Relaxed crystal structures

Sr2B6O11 (C2), relaxed in PBE:
{"group": "C2", "cell": {"a": 10.626, "b": 7.986, "c": 6.48, "beta": 127.39}, "sites": [["Sr", "4c", 0.2904, 0.105, -0.0039], ["B", "2a", 0, -0.0226, 0], ["B", "4c", 0.0738, 0.816, 0.3964], ["B", "4c", 0.2199, 0.0744, 0.4557], ["B", "2b", 0, 0.3397, 0.5], ["O", "4c", 0.951, 0.8815, 0.134], ["O", "4c", 0.1409, 0.0862, 0.1925], ["O", "4c", 0.1833, 0.953, 0.5652], ["O", "4c", 0.3398, 0.1806, 0.6362], ["O", "2b", 0, 0.7333, 0.5], ["O", "4c", 0.0879, 0.3373, 0.7452]]}

Sr2B6O11 (P1), relaxed in PBE:
{"group": "P1", "cell": {"a": 6.625, "b": 6.712, "c": 6.552, "alpha": 61.28, "beta": 60.84, "gamma": 81.67}, "sites": [["Sr", "1a", 0.822, 0.476, 0.49], ["Sr", "1a", 0.4137, 0.9015, 0.1264], ["B", "1a", -0.021, -0.0235, 0.0061], ["B", "1a", 0.7683, 0.0138, 0.422], ["B", "1a", 0.9022, 0.8026, 0.7788], ["B", "1a", 0.853, 0.3522, -0.0051], ["B", "1a", 0.3123, 0.9291, 0.6353], ["B", "1a", 0.3503, 0.4263, 0.0704], ["O", "1a", 0.9507, 0.9126, 0.2677], ["O", "1a", 0.8481, 0.7994, 0.0277], ["O", "1a", 0.7663, 0.9675, 0.6636], ["O", "1a", 0.9017, 0.2043, 0.8898], ["O", "1a", 0.2354, 0.9895, 0.8311], ["O", "1a", 0.8038, 0.2728, 0.253], ["O", "1a", 0.1575, 0.862, 0.5896], ["O", "1a", 0.8387, 0.573, 0.8305], ["O", "1a", 0.5423, 0.9258, 0.4724], ["O", "1a", 0.2648, 0.5125, 0.2259], ["O", "1a", 0.4278, 0.3344, 0.9208]]}

SrSi2O5 (C2/c), relaxed in PBE:
{"group": "C2/c", "cell": {"a": 6.591, "b": 8.692, "c": 6.651, "beta": 112.85}, "sites": [["Sr", "4e", 0, 0.1645, 0.25], ["Si", "4b", 0.5, 0, 0.5], ["Si", "4e", 0, 0.1943, 0.75], ["O", "4e", 0.5, 0.0554, 0.75], ["O", "8f", 0.1964, 0.0794, 0.9095], ["O", "8f", 0.4078, 0.1928, 0.3972]]}

SrB2O4 (C2), relaxed in PBE:
{"group": "C2", "cell": {"a": 6.744, "b": 4.358, "c": 6.311, "beta": 105.92}, "sites": [["Sr", "2a", 0, 0, 0], ["B", "4c", 0.2339, 0.5748, 0.3876], ["O", "4c", 0.2029, 0.4806, 0.1797], ["O", "4c", 0.2246, 0.8953, 0.4214]]}
